Relaxed point defects in Ba2SeS (R-3m)

Each is one defect in a periodic cell, named by the atoms that it adds and removes. Nearby atoms may have rearranged, and its site needn't be the most stable one. Unless it was free, the lattice is the bulk crystal's, which may come from another functional.

One S vacancy (Ba24S11Se12, charge +2), loosely relaxed in r2SCAN+rVV10:
47
Lattice="-9.1894 2.6527 -7.5086 -2.2973 -9.2846 -7.5086 -11.4867 1.3264 7.5086" pbc="T T T"
S -11.487 -3.978 -11.267
Ba -6.919 -6.616 -9.469
Ba -13.765 -2.651 -9.466
Ba -9.194 -2.681 -9.469
Ba -11.488 -6.629 -9.435
Se -18.409 -5.29 -7.57
Se -13.756 -5.314 -7.454
Se -9.221 -5.32 -7.452
Se -4.637 -5.292 -7.49
Se -6.905 -1.365 -7.49
Se -16.035 -1.296 -7.488
Se -11.476 -1.283 -7.535
Ba -9.037 -8.044 -5.684
Ba -11.488 -3.8 -5.685
Ba -4.569 -7.966 -5.557
Ba -20.676 -3.976 -5.588
Ba -16.083 -3.983 -5.573
Ba -9.188 0.033 -5.556
Ba -6.909 -3.988 -5.542
Ba -13.766 0.014 -5.546
S -16.033 -6.617 -3.772
S -18.385 -2.652 -3.765
S -13.761 -2.692 -3.758
S -4.596 -2.65 -3.758
S -11.481 1.334 -3.751
S -6.893 1.33 -3.758
S -16.107 1.371 -3.758
S -6.941 -6.642 -3.744
S -9.225 -2.687 -3.745
Ba -16.101 -1.335 -1.968
Ba -6.884 -1.306 -1.956
Ba -2.281 -1.313 -1.975
Ba -11.482 -1.327 -1.944
Ba -13.785 2.662 -1.943
Ba -13.939 -5.213 -1.829
Ba -9.034 -5.213 -1.817
Ba -18.379 2.479 -1.831
Se -13.753 -7.938 -0.064
Se -11.49 -4.008 -0.062
Se -13.832 -0.024 -0.028
Se -4.555 -0.008 -0.026
Se -9.186 0.034 0.055
Ba -11.644 1.239 1.808
Ba -13.794 -2.668 1.948
Ba -9.196 -2.646 1.936
Ba -16.101 1.33 1.949
S -11.453 -1.287 3.737

One S vacancy (Ba24S11Se12, charge +1, atomic moments summing to 0.2 μB), relaxed in r2SCAN+rVV10:
47
Lattice="-9.1894 2.6527 -7.5086 -2.2973 -9.2846 -7.5086 -11.4867 1.3264 7.5086" pbc="T T T"
S -11.488 -3.977 -11.267
Ba -6.907 -6.622 -9.46
Ba -13.774 -2.65 -9.458
Ba -9.191 -2.666 -9.46
Ba -11.486 -6.628 -9.443
Se -18.39 -5.298 -7.538
Se -13.774 -5.308 -7.486
Se -9.204 -5.309 -7.485
Se -4.603 -5.306 -7.511
Se -11.481 -1.319 -7.513
Se -6.9 -1.328 -7.512
Ba -9.131 -7.99 -5.614
Ba -4.581 -7.963 -5.565
Ba -20.678 -3.978 -5.581
Ba -16.085 -3.979 -5.573
Ba -6.899 -3.98 -5.564
Ba -11.488 -3.906 -5.614
Ba -13.777 0.007 -5.562
Ba -9.189 0.018 -5.565
S -16.064 -6.622 -3.764
S -6.911 -6.635 -3.752
S -18.382 -2.651 -3.761
S -13.776 -2.666 -3.757
S -9.205 -2.663 -3.753
S -4.596 -2.651 -3.758
S -16.092 1.345 -3.758
S -11.484 1.331 -3.756
S -6.893 1.329 -3.758
Ba -16.09 -1.328 -1.953
Ba -2.293 -1.32 -1.953
Ba -13.844 -5.267 -1.902
Ba -9.126 -5.266 -1.895
Ba -11.483 -1.322 -1.944
Ba -6.888 -1.314 -1.95
Ba -18.378 2.586 -1.902
Ba -13.782 2.659 -1.944
Se -13.771 -7.949 -0.031
Se -11.488 -3.989 -0.03
Se -6.882 -3.97 -0.004
Se -13.795 -0.004 -0.004
Se -9.19 0.015 0.022
Se -4.589 0.007 -0.004
Ba -13.79 -2.66 1.943
Ba -9.194 -2.651 1.935
Ba -16.093 1.329 1.943
Ba -11.552 1.291 1.888
S -11.472 -1.311 3.745

One Se vacancy (Ba24S12Se11, charge +2), relaxed in r2SCAN+rVV10:
47
Lattice="-9.1894 2.6527 -7.5086 -2.2973 -9.2846 -7.5086 -11.4867 1.3264 7.5086" pbc="T T T"
S -11.485 -4.012 -11.308
Ba -11.484 -6.633 -9.444
Ba -6.876 -6.645 -9.438
Ba -13.78 -2.655 -9.423
Ba -9.19 -2.637 -9.438
Se -18.462 -5.313 -7.508
Se -13.786 -5.301 -7.512
Se -9.179 -5.304 -7.521
Se -11.437 -1.258 -7.515
Ba -9.195 -7.952 -5.603
Ba -16.081 -3.983 -5.601
Ba -11.48 -3.993 -5.603
Ba -6.889 -3.981 -5.595
Ba -13.771 0.004 -5.586
Ba -4.711 -7.891 -5.446
Ba -20.551 -3.911 -5.439
Ba -9.187 -0.14 -5.445
S -4.612 -2.667 -3.771
S -13.78 -2.642 -3.77
S -16.067 1.319 -3.769
S -11.46 1.338 -3.793
S -6.917 1.338 -3.798
S -16.053 -6.649 -3.717
S -11.509 -6.649 -3.722
S -6.902 -6.63 -3.746
S -9.189 -2.669 -3.745
S -18.357 -2.644 -3.744
Ba -13.783 -5.171 -2.07
Ba -2.418 -1.4 -2.076
Ba -18.258 2.581 -2.069
Ba -9.198 -5.314 -1.93
Ba -16.08 -1.329 -1.92
Ba -11.489 -1.317 -1.913
Ba -6.889 -1.329 -1.914
Ba -13.775 2.641 -1.912
Se -11.533 -4.053 0
Se -16.041 -4.047 -0.004
Se -6.89 -3.982 -0.003
Se -13.79 -0.008 0.005
Se -9.183 -0.01 -0.004
Se -4.508 0.003 -0.007
Se -18.415 0.063 -0.003
Ba -13.779 -2.673 1.923
Ba -9.189 -2.655 1.908
Ba -16.094 1.335 1.922
Ba -11.486 1.323 1.929
S -11.484 -1.298 3.793

One Se vacancy (Ba24S12Se11, charge +1, atomic moments summing to 0.2 μB), relaxed in r2SCAN+rVV10:
47
Lattice="-9.1894 2.6527 -7.5086 -2.2973 -9.2846 -7.5086 -11.4867 1.3264 7.5086" pbc="T T T"
S -11.486 -3.994 -11.286
Ba -11.484 -6.634 -9.443
Ba -6.889 -6.639 -9.442
Ba -13.78 -2.653 -9.435
Ba -9.191 -2.652 -9.442
Se -18.414 -5.31 -7.512
Se -13.785 -5.303 -7.512
Se -9.183 -5.306 -7.512
Se -11.465 -1.297 -7.511
Ba -9.189 -7.956 -5.586
Ba -16.083 -3.982 -5.588
Ba -11.481 -3.986 -5.586
Ba -6.886 -3.979 -5.582
Ba -13.785 -0.004 -5.571
Ba -4.622 -7.942 -5.538
Ba -20.643 -3.963 -5.533
Ba -9.187 -0.037 -5.538
S -6.872 -6.643 -3.767
S -18.39 -2.662 -3.768
S -9.186 -2.635 -3.768
S -11.474 1.33 -3.774
S -6.902 1.33 -3.777
S -16.068 -6.64 -3.738
S -11.496 -6.64 -3.741
S -13.783 -2.675 -3.748
S -4.58 -2.648 -3.747
S -16.097 1.333 -3.748
Ba -13.783 -5.273 -1.978
Ba -2.326 -1.347 -1.982
Ba -18.347 2.632 -1.977
Ba -9.185 -5.306 -1.944
Ba -16.084 -1.331 -1.933
Ba -11.488 -1.324 -1.929
Ba -6.887 -1.329 -1.927
Ba -13.78 2.645 -1.929
Se -16.063 -4.009 -0.004
Se -11.505 -4.013 -0.004
Se -6.89 -3.982 -0.003
Se -18.393 0.025 -0.003
Se -13.786 -0.005 -0.003
Se -9.184 -0.008 -0.004
Se -4.555 -0.001 -0.003
Ba -13.779 -2.659 1.927
Ba -9.19 -2.658 1.92
Ba -16.081 1.328 1.927
Ba -11.485 1.323 1.929
S -11.484 -1.316 3.771

One Ba vacancy (Ba23S12Se12, charge -2), relaxed in r2SCAN+rVV10:
47
Lattice="-9.1894 2.6527 -7.5086 -2.2973 -9.2846 -7.5086 -11.4867 1.3264 7.5086" pbc="T T T"
S -11.484 -3.823 -11.373
Ba -6.982 -6.648 -9.425
Ba -13.73 -2.718 -9.443
Ba -9.247 -2.729 -9.425
Se -18.391 -5.298 -7.53
Se -11.474 -1.316 -7.497
Se -13.861 -5.255 -7.439
Se -9.106 -5.262 -7.418
Ba -9.216 -7.945 -5.63
Ba -16.107 -3.989 -5.564
Ba -11.485 -4.014 -5.631
Ba -6.86 -3.965 -5.555
Ba -13.823 -0.027 -5.594
Ba -4.541 -7.985 -5.493
Ba -20.727 -4.011 -5.49
Ba -9.183 0.053 -5.493
S -11.617 1.248 -3.875
S -6.752 1.245 -3.864
S -11.488 -6.636 -3.757
S -6.88 -6.633 -3.756
S -9.181 -2.648 -3.756
S -16.066 -6.64 -3.74
S -18.398 -2.668 -3.722
S -13.788 -2.664 -3.742
S -4.568 -2.642 -3.731
S -16.09 1.322 -3.743
Ba -9.191 -5.311 -1.954
Ba -11.429 -1.257 -1.959
Ba -13.692 2.662 -1.959
Ba -13.785 -5.3 -1.941
Ba -16.081 -1.33 -1.936
Ba -6.919 -1.254 -1.934
Ba -2.288 -1.325 -1.938
Ba -18.37 2.643 -1.942
Se -13.758 0.01 -0.051
Se -16.078 -3.994 -0.013
Se -11.481 -3.999 -0.022
Se -6.914 -3.996 -0.04
Se -18.386 0.004 -0.013
Se -4.577 -0.001 0.011
Se -20.669 3.978 -0.002
Se -9.18 -0.098 0.07
Ba -9.206 -2.677 1.944
Ba -13.765 -2.623 1.909
Ba -16.041 1.321 1.908
Ba -11.44 1.349 1.866
S -11.482 -1.315 3.768

One interstitial Se atom (Ba24S12Se13, charge -2), relaxed in r2SCAN+rVV10:
49
Lattice="-9.1894 2.6527 -7.5086 -2.2973 -9.2846 -7.5086 -11.4867 1.3264 7.5086" pbc="T T T"
S -11.489 -4.032 -11.25
Ba -11.5 -6.644 -9.436
Ba -6.917 -6.615 -9.434
Ba -13.796 -2.677 -9.43
Ba -9.184 -2.688 -9.432
Se -22.926 -5.28 -7.479
Se -13.792 -5.31 -7.519
Se -9.244 -5.34 -7.49
Se -4.631 -5.305 -7.506
Se -18.339 -5.245 -7.529
Se -11.488 -1.365 -7.47
Se -6.907 -1.361 -7.504
Se -16.054 -1.312 -7.482
Ba -9.212 -7.964 -5.566
Ba -4.593 -7.944 -5.585
Ba -20.657 -3.971 -5.579
Ba -16.072 -3.954 -5.568
Ba -11.501 -4 -5.566
Ba -6.925 -4.001 -5.585
Ba -9.174 -0.008 -5.585
Ba -13.779 0.001 -5.543
S -6.904 -6.661 -3.796
S -18.425 -2.681 -3.788
S -13.754 -2.653 -3.796
S -9.22 -2.651 -3.796
S -16.066 1.349 -3.797
S -11.434 1.355 -3.813
S -11.441 -6.607 -3.709
S -6.936 1.348 -3.742
S -16.066 -6.22 -3.576
S -4.974 -2.875 -3.593
Ba -16.128 -1.355 -1.996
Ba -11.465 -1.327 -1.976
Ba -13.773 2.671 -1.978
Ba -13.756 -5.263 -1.915
Ba -9.136 -5.276 -1.95
Ba -6.918 -1.328 -1.922
Ba -18.324 2.653 -1.914
Ba -2.285 -1.324 -1.805
Se -13.809 -0.014 -0.46
Se -11.415 -3.979 -0.021
Se -9.196 -0.008 -0.009
Se -4.625 0.015 0.037
Ba -13.774 -2.764 1.884
Ba -9.162 -2.66 1.941
Ba -16.169 1.388 1.883
Ba -11.406 1.371 1.927
Se -13.807 -0.017 2.804
S -11.119 -1.524 3.937

S in place of one Ba atom (Ba23S13Se12, charge +2), relaxed in r2SCAN+rVV10:
48
Lattice="-9.1894 2.6527 -7.5086 -2.2973 -9.2846 -7.5086 -11.4867 1.3264 7.5086" pbc="T T T"
S -11.484 -3.869 -11.304
Ba -6.895 -6.73 -9.495
Ba -13.722 -2.65 -9.502
Ba -9.259 -2.636 -9.495
S -11.493 -6.666 -8.697
Se -13.288 -5.62 -7.805
Se -9.693 -5.621 -7.813
Se -18.299 -5.321 -7.51
Se -4.686 -5.342 -7.501
Se -16.091 -1.35 -7.517
Se -11.485 -1.393 -7.479
Se -6.953 -1.416 -7.501
Se -9.184 2.635 -7.504
Ba -13.797 -0.025 -5.6
Ba -4.536 -8.009 -5.48
Ba -20.745 -4.04 -5.485
Ba -16.168 -3.956 -5.499
Ba -6.808 -3.951 -5.485
Ba -9.186 0.047 -5.48
Ba -9.118 -8.006 -5.439
Ba -11.476 -3.928 -5.443
S -11.494 -6.656 -3.79
S -16.057 -6.633 -3.766
S -13.81 -2.711 -3.774
S -9.169 -2.689 -3.75
S -11.591 1.245 -3.786
S -6.781 1.245 -3.79
S -16.126 1.302 -3.771
S -6.893 -6.625 -3.749
S -18.381 -2.671 -3.736
S -4.585 -2.669 -3.745
Ba -11.529 -1.315 -2.02
Ba -6.837 -1.307 -1.996
Ba -13.777 2.582 -2.02
Ba -13.783 -5.317 -1.874
Ba -9.192 -5.328 -1.903
Ba -16.09 -1.351 -1.882
Ba -2.295 -1.344 -1.879
Ba -18.37 2.631 -1.874
Se -9.19 0.539 -0.288
Se -11.441 -3.932 0.001
Se -13.717 0.021 -0.021
Se -4.634 0.006 0.028
Ba -13.78 -2.666 1.89
Ba -16.077 1.309 1.893
Ba -9.196 -2.764 2.011
Ba -11.543 1.275 2.068
S -11.459 -1.333 3.744

S in place of one Ba atom (Ba23S13Se12, charge -2), loosely relaxed in r2SCAN+rVV10:
48
Lattice="-9.1894 2.6527 -7.5086 -2.2973 -9.2846 -7.5086 -11.4867 1.3264 7.5086" pbc="T T T"
S -11.428 -3.491 -11.532
S -11.686 -5.326 -10.597
Ba -6.982 -6.692 -9.382
Ba -13.712 -2.823 -9.414
Ba -9.218 -2.772 -9.349
Se -18.412 -5.324 -7.491
Se -4.583 -5.319 -7.502
Se -16.092 -1.407 -7.533
Se -11.473 -1.373 -7.476
Se -6.907 -1.354 -7.493
Se -9.186 2.623 -7.482
Se -13.901 -5.29 -7.336
Se -9.078 -5.299 -7.348
Ba -9.216 -7.986 -5.602
Ba -11.484 -4.05 -5.59
Ba -13.839 -0.083 -5.583
Ba -4.552 -8.014 -5.479
Ba -16.14 -4.024 -5.509
Ba -6.842 -3.987 -5.507
Ba -20.77 -4.075 -5.414
Ba -9.189 0.042 -5.435
S -11.67 1.156 -3.862
S -6.712 1.165 -3.824
S -16.071 -6.689 -3.701
S -11.48 -6.671 -3.721
S -6.877 -6.647 -3.737
S -18.434 -2.707 -3.677
S -13.8 -2.702 -3.707
S -9.178 -2.683 -3.728
S -4.545 -2.675 -3.713
S -16.092 1.294 -3.72
Ba -11.418 -1.296 -1.952
Ba -13.664 2.669 -1.961
Ba -13.792 -5.335 -1.912
Ba -9.196 -5.344 -1.915
Ba -16.097 -1.352 -1.936
Ba -2.284 -1.375 -1.906
Ba -6.907 -1.315 -1.907
Ba -18.374 2.608 -1.912
Se -13.756 0.048 -0.087
Se -11.493 -4.024 0.007
Se -4.575 -0.05 0.047
Se -9.18 -0.14 0.094
Ba -13.758 -2.465 1.808
Ba -16.041 1.297 1.934
Ba -11.424 1.326 1.907
Ba -9.211 -2.724 1.97
S -11.482 -1.35 3.786

S in place of one Ba atom (Ba23S13Se12, charge -4), relaxed in r2SCAN+rVV10:
48
Lattice="-9.1894 2.6527 -7.5086 -2.2973 -9.2846 -7.5086 -11.4867 1.3264 7.5086" pbc="T T T"
S -11.445 -3.382 -11.264
S -11.53 -6.655 -11.203
Ba -6.92 -6.66 -9.352
Ba -13.728 -2.695 -9.425
Ba -9.234 -2.662 -9.356
Se -18.426 -5.306 -7.492
Se -13.883 -5.223 -7.388
Se -9.092 -5.247 -7.371
Se -11.492 -1.288 -7.434
Ba -13.951 -0.095 -5.652
Ba -9.19 -7.951 -5.611
Ba -11.482 -3.985 -5.612
Ba -16.168 -4.012 -5.525
Ba -6.849 -3.957 -5.517
Ba -4.426 -8.063 -5.316
Ba -20.874 -4.089 -5.264
Ba -9.197 0.204 -5.314
S -11.469 -6.621 -3.76
S -12.043 1.006 -3.793
S -6.353 1.063 -3.756
S -16.006 -6.646 -3.73
S -6.906 -6.61 -3.714
S -13.826 -2.722 -3.739
S -9.179 -2.673 -3.717
S -4.591 -2.646 -3.722
S -16.164 1.324 -3.739
S -18.384 -2.654 -3.632
Ba -11.432 -1.284 -1.952
Ba -13.722 2.682 -1.952
Ba -13.784 -5.307 -1.906
Ba -9.231 -5.331 -1.917
Ba -16.056 -1.311 -1.925
Ba -6.903 -1.259 -1.913
Ba -2.311 -1.336 -1.923
Ba -18.378 2.655 -1.905
Se -13.693 0.052 -0.067
Se -16.043 -3.959 0.03
Se -11.511 -4.016 0.015
Se -7.006 -4.045 -0.031
Se -18.348 0.024 0.033
Se -9.169 -0.128 0.122
Se -4.566 -0.025 0.07
Ba -13.756 -2.517 1.88
Ba -15.947 1.283 1.873
Ba -11.409 1.374 1.877
Ba -9.259 -2.713 1.984
S -11.457 -1.249 3.777
Se -11.495 1.321 7.396

S in place of one Ba atom (Ba23S13Se12, charge +1, atomic moments summing to 0.6 μB), relaxed in r2SCAN+rVV10:
48
Lattice="-9.1894 2.6527 -7.5086 -2.2973 -9.2846 -7.5086 -11.4867 1.3264 7.5086" pbc="T T T"
S -11.483 -3.843 -11.371
Ba -6.924 -6.715 -9.518
Ba -13.706 -2.667 -9.522
Ba -9.259 -2.667 -9.519
S -11.486 -6.655 -8.151
Se -13.497 -5.489 -7.619
Se -9.471 -5.483 -7.618
Se -18.309 -5.323 -7.542
Se -4.681 -5.342 -7.527
Se -11.478 -1.388 -7.507
Se -6.95 -1.412 -7.526
Ba -16.123 -3.983 -5.554
Ba -13.807 -0.033 -5.634
Ba -9.126 -8.008 -5.458
Ba -4.536 -8.01 -5.503
Ba -20.732 -4.03 -5.511
Ba -6.861 -3.981 -5.537
Ba -11.478 -3.927 -5.455
Ba -9.188 0.048 -5.502
S -11.621 1.23 -3.858
S -6.756 1.233 -3.861
S -11.495 -6.656 -3.775
S -16.072 -6.638 -3.763
S -18.364 -2.664 -3.779
S -13.814 -2.693 -3.77
S -4.608 -2.681 -3.771
S -16.112 1.291 -3.768
S -6.879 -6.633 -3.75
S -9.166 -2.67 -3.749
Ba -11.509 -1.288 -2.026
Ba -6.85 -1.282 -2.01
Ba -13.747 2.584 -2.028
Ba -13.792 -5.313 -1.9
Ba -9.194 -5.328 -1.926
Ba -16.093 -1.352 -1.913
Ba -2.307 -1.351 -1.911
Ba -18.37 2.62 -1.899
Se -9.191 0.275 -0.096
Se -6.905 -4.01 -0.045
Se -11.452 -3.943 -0.034
Se -13.718 0.02 -0.05
Se -4.626 0.01 0.002
Ba -13.782 -2.651 1.862
Ba -16.062 1.298 1.864
Ba -9.196 -2.713 1.952
Ba -11.537 1.274 2.052
S -11.471 -1.345 3.749
Se -11.484 1.307 7.488

S in place of one Ba atom (Ba23S13Se12, charge -1, atomic moments summing to 0.6 μB), loosely relaxed in r2SCAN+rVV10:
48
Lattice="-9.1894 2.6527 -7.5086 -2.2973 -9.2846 -7.5086 -11.4867 1.3264 7.5086" pbc="T T T"
S -11.435 -3.853 -11.331
S -12.287 -5.363 -10.181
Ba -6.958 -6.681 -9.4
Ba -13.834 -2.659 -9.418
Ba -9.135 -2.712 -9.326
Se -18.337 -5.33 -7.526
Se -13.804 -5.289 -7.457
Se -4.565 -5.337 -7.477
Se -16.122 -1.369 -7.52
Se -11.47 -1.361 -7.511
Se -9.171 2.639 -7.465
Se -9.081 -5.278 -7.417
Ba -9.224 -7.961 -5.629
Ba -11.431 -4.021 -5.598
Ba -13.827 -0.069 -5.594
Ba -4.63 -8.031 -5.51
Ba -20.619 -4.107 -5.533
Ba -16.082 -4.007 -5.534
Ba -6.856 -3.978 -5.536
Ba -9.165 0.03 -5.471
S -11.627 1.169 -3.871
S -6.721 1.223 -3.856
S -6.926 -6.625 -3.751
S -16.035 -6.661 -3.741
S -11.487 -6.66 -3.739
S -18.376 -2.712 -3.712
S -13.769 -2.704 -3.741
S -9.169 -2.67 -3.731
S -4.54 -2.668 -3.722
S -16.073 1.301 -3.727
Ba -13.679 2.646 -1.997
Ba -13.777 -5.329 -1.915
Ba -9.211 -5.325 -1.939
Ba -16.052 -1.354 -1.931
Ba -11.419 -1.308 -1.937
Ba -6.924 -1.26 -1.922
Ba -2.274 -1.344 -1.907
Ba -18.354 2.624 -1.93
Se -18.348 -0.003 0.01
Se -13.736 -0.009 -0.035
Se -4.585 -0.044 0.022
Se -11.499 -4.041 0.057
Se -9.187 -0.13 0.084
Ba -13.769 -2.575 1.887
Ba -16.011 1.293 1.93
Ba -11.418 1.297 1.907
Ba -9.196 -2.701 1.977
S -11.493 -1.374 3.793

S in place of one Ba atom (Ba23S13Se12, charge -3, atomic moments summing to 0.6 μB), loosely relaxed in r2SCAN+rVV10:
48
Lattice="-9.1894 2.6527 -7.5086 -2.2973 -9.2846 -7.5086 -11.4867 1.3264 7.5086" pbc="T T T"
S -11.42 -3.523 -11.315
S -11.917 -6.84 -10.975
Ba -6.924 -6.65 -9.364
Ba -13.712 -2.72 -9.421
Ba -9.219 -2.666 -9.361
Se -18.413 -5.294 -7.486
Se -13.881 -5.225 -7.374
Se -9.087 -5.246 -7.389
Se -11.476 -1.293 -7.45
Ba -9.198 -7.944 -5.611
Ba -11.477 -3.991 -5.609
Ba -13.917 -0.077 -5.648
Ba -16.154 -3.994 -5.521
Ba -6.847 -3.95 -5.518
Ba -4.486 -8.003 -5.406
Ba -9.175 0.137 -5.387
Ba -20.924 -4.118 -5.271
S -11.878 1.087 -3.873
S -6.475 1.152 -3.804
S -16.022 -6.641 -3.717
S -11.464 -6.619 -3.747
S -6.887 -6.614 -3.725
S -18.41 -2.671 -3.657
S -13.8 -2.676 -3.727
S -9.172 -2.655 -3.722
S -4.57 -2.642 -3.708
S -16.106 1.327 -3.729
Ba -13.77 -5.293 -1.915
Ba -9.213 -5.321 -1.912
Ba -16.061 -1.312 -1.919
Ba -11.406 -1.275 -1.937
Ba -2.294 -1.326 -1.915
Ba -6.91 -1.241 -1.91
Ba -18.358 2.658 -1.913
Ba -13.682 2.697 -1.942
Se -13.697 0.053 -0.073
Se -16.044 -3.963 0.026
Se -11.494 -4.02 0.025
Se -6.962 -4.024 -0.036
Se -18.349 0.029 0.031
Se -9.17 -0.127 0.129
Se -4.564 -0.009 0.056
Ba -13.748 -2.528 1.887
Ba -15.959 1.297 1.889
Ba -11.409 1.371 1.89
Ba -9.237 -2.71 1.987
S -11.462 -1.268 3.79
Se -11.485 1.328 7.442

Se in place of one Ba atom (Ba23S12Se13, charge +2), relaxed in r2SCAN+rVV10:
48
Lattice="-9.1894 2.6527 -7.5086 -2.2973 -9.2846 -7.5086 -11.4867 1.3264 7.5086" pbc="T T T"
S -11.486 -3.92 -11.252
Ba -6.882 -6.697 -9.496
Ba -13.741 -2.622 -9.501
Ba -9.238 -2.61 -9.494
Se -11.515 -6.629 -8.916
Se -9.632 -5.553 -7.838
Se -13.376 -5.548 -7.817
Se -18.314 -5.301 -7.506
Se -4.666 -5.322 -7.502
Se -11.484 -1.357 -7.491
Se -6.941 -1.381 -7.505
Ba -13.779 0.004 -5.585
Ba -9.141 -7.976 -5.488
Ba -4.546 -7.985 -5.495
Ba -20.736 -4.016 -5.498
Ba -16.146 -3.939 -5.519
Ba -11.477 -3.924 -5.484
Ba -6.821 -3.937 -5.505
Ba -9.185 0.058 -5.494
S -16.054 -6.615 -3.785
S -11.492 -6.635 -3.798
S -6.908 -6.612 -3.767
S -18.368 -2.65 -3.756
S -13.799 -2.688 -3.787
S -9.179 -2.674 -3.764
S -4.591 -2.651 -3.759
S -16.122 1.332 -3.788
S -6.828 1.294 -3.757
S -11.532 1.302 -3.734
Ba -11.531 -1.313 -2.011
Ba -6.845 -1.297 -1.994
Ba -13.797 2.605 -2.012
Ba -13.781 -5.303 -1.896
Ba -9.192 -5.307 -1.916
Ba -16.087 -1.332 -1.898
Ba -2.291 -1.32 -1.9
Ba -18.374 2.654 -1.895
Se -9.2 0.495 -0.322
Se -13.779 -7.954 0.001
Se -6.892 -3.976 -0.006
Se -11.451 -3.927 0.005
Se -13.739 0.021 -0.012
Se -4.621 0.019 0.019
Ba -13.783 -2.666 1.909
Ba -16.087 1.33 1.906
Ba -9.188 -2.734 1.993
Ba -11.53 1.3 2.025
S -11.461 -1.312 3.724

Se in place of one Ba atom (Ba23S12Se13, charge -2), loosely relaxed in r2SCAN+rVV10:
48
Lattice="-9.1894 2.6527 -7.5086 -2.2973 -9.2846 -7.5086 -11.4867 1.3264 7.5086" pbc="T T T"
S -11.36 -3.644 -11.356
Se -12.052 -5.753 -10.724
Ba -6.986 -6.673 -9.402
Ba -13.726 -2.84 -9.405
Ba -9.147 -2.691 -9.31
Se -18.386 -5.319 -7.492
Se -16.087 -1.396 -7.527
Se -11.461 -1.345 -7.467
Se -6.874 -1.3 -7.465
Se -9.089 -5.273 -7.388
Se -13.89 -5.271 -7.288
Ba -9.233 -7.961 -5.619
Ba -4.664 -7.96 -5.649
Ba -11.475 -4.022 -5.588
Ba -13.827 -0.066 -5.585
Ba -16.136 -4.002 -5.501
Ba -6.86 -3.955 -5.512
Ba -20.773 -4.1 -5.427
Ba -9.182 0.122 -5.415
S -6.909 -6.628 -3.758
S -11.651 1.147 -3.823
S -6.662 1.159 -3.826
S -16.06 -6.669 -3.69
S -11.471 -6.653 -3.726
S -18.419 -2.691 -3.671
S -13.792 -2.676 -3.705
S -9.183 -2.66 -3.733
S -4.539 -2.712 -3.709
S -16.069 1.327 -3.726
Ba -13.774 -5.315 -1.93
Ba -9.188 -5.334 -1.915
Ba -2.291 -1.376 -1.921
Ba -16.069 -1.306 -1.927
Ba -11.422 -1.312 -1.924
Ba -6.917 -1.319 -1.919
Ba -18.349 2.639 -1.915
Ba -13.607 2.687 -1.949
Se -16.066 -3.951 -0.014
Se -11.488 -4.046 0.035
Se -4.619 -0.061 0.004
Se -13.729 0.019 -0.05
Se -9.181 -0.137 0.095
Ba -13.752 -2.546 1.869
Ba -15.994 1.287 1.934
Ba -11.424 1.328 1.914
Ba -9.193 -2.719 1.974
S -11.471 -1.354 3.793
Se -11.49 1.315 7.484

Se in place of one Ba atom (Ba23S12Se13, charge -4), relaxed in r2SCAN+rVV10:
48
Lattice="-9.1894 2.6527 -7.5086 -2.2973 -9.2846 -7.5086 -11.4867 1.3264 7.5086" pbc="T T T"
S -11.443 -3.367 -11.336
Se -11.532 -6.658 -10.822
Ba -6.955 -6.662 -9.362
Ba -13.712 -2.723 -9.436
Ba -9.247 -2.691 -9.362
Se -18.416 -5.304 -7.507
Se -13.89 -5.218 -7.365
Se -11.488 -1.293 -7.446
Se -9.088 -5.247 -7.345
Ba -13.977 -0.11 -5.693
Ba -9.195 -7.956 -5.608
Ba -11.488 -3.984 -5.607
Ba -16.168 -4.01 -5.526
Ba -6.84 -3.948 -5.516
Ba -4.415 -8.068 -5.297
Ba -9.193 0.211 -5.298
Ba -20.882 -4.097 -5.247
S -12.054 1.001 -3.877
S -11.476 -6.626 -3.751
S -6.341 1.06 -3.825
S -16.011 -6.652 -3.726
S -6.895 -6.615 -3.728
S -13.827 -2.715 -3.734
S -9.177 -2.662 -3.729
S -4.576 -2.642 -3.714
S -16.16 1.322 -3.734
S -18.396 -2.662 -3.645
Ba -11.406 -1.247 -1.972
Ba -13.678 2.682 -1.97
Ba -13.79 -5.305 -1.905
Ba -9.234 -5.329 -1.932
Ba -16.059 -1.312 -1.93
Ba -2.309 -1.331 -1.916
Ba -6.918 -1.228 -1.929
Ba -18.382 2.647 -1.904
Se -7.017 -4.05 -0.062
Se -13.672 0.064 -0.103
Se -16.057 -3.971 0.022
Se -11.505 -4.01 0.003
Se -18.36 0.019 0.022
Se -9.167 -0.134 0.144
Se -4.567 -0.016 0.063
Ba -13.761 -2.489 1.837
Ba -15.93 1.266 1.837
Ba -11.406 1.373 1.879
Ba -9.26 -2.711 1.983
S -11.471 -1.255 3.783
Se -11.494 1.323 7.451

Se in place of one Ba atom (Ba23S12Se13, charge +1, atomic moments summing to 0.6 μB), relaxed in r2SCAN+rVV10:
48
Lattice="-9.1894 2.6527 -7.5086 -2.2973 -9.2846 -7.5086 -11.4867 1.3264 7.5086" pbc="T T T"
S -11.48 -3.834 -11.363
Ba -6.912 -6.69 -9.528
Ba -13.718 -2.637 -9.541
Ba -9.249 -2.64 -9.528
Se -11.489 -6.631 -8.249
Se -13.597 -5.412 -7.6
Se -9.379 -5.414 -7.599
Se -18.319 -5.305 -7.548
Se -4.672 -5.322 -7.539
Se -11.477 -1.367 -7.52
Se -6.946 -1.384 -7.538
Ba -16.126 -3.954 -5.565
Ba -13.806 -0.012 -5.638
Ba -9.124 -7.988 -5.469
Ba -4.534 -7.99 -5.513
Ba -20.737 -4.014 -5.525
Ba -6.851 -3.956 -5.547
Ba -11.48 -3.906 -5.469
Ba -9.186 0.07 -5.512
S -11.614 1.254 -3.856
S -6.763 1.262 -3.854
S -16.072 -6.622 -3.78
S -11.494 -6.636 -3.795
S -6.881 -6.615 -3.769
S -13.815 -2.676 -3.781
S -9.169 -2.651 -3.769
S -4.598 -2.654 -3.785
S -18.372 -2.648 -3.789
S -16.118 1.313 -3.781
Ba -11.514 -1.281 -2.045
Ba -6.845 -1.276 -2.033
Ba -13.758 2.608 -2.043
Ba -13.791 -5.297 -1.913
Ba -9.192 -5.307 -1.943
Ba -16.096 -1.334 -1.932
Ba -2.307 -1.331 -1.923
Ba -18.375 2.644 -1.913
Se -6.905 -3.984 -0.056
Se -13.722 0.036 -0.056
Se -9.189 0.222 -0.095
Se -11.456 -3.926 -0.039
Se -4.626 0.029 -0.012
Ba -9.191 -2.703 1.944
Ba -13.791 -2.641 1.859
Ba -16.075 1.316 1.859
Ba -11.536 1.299 2.036
S -11.474 -1.322 3.729
Se -11.489 1.325 7.475
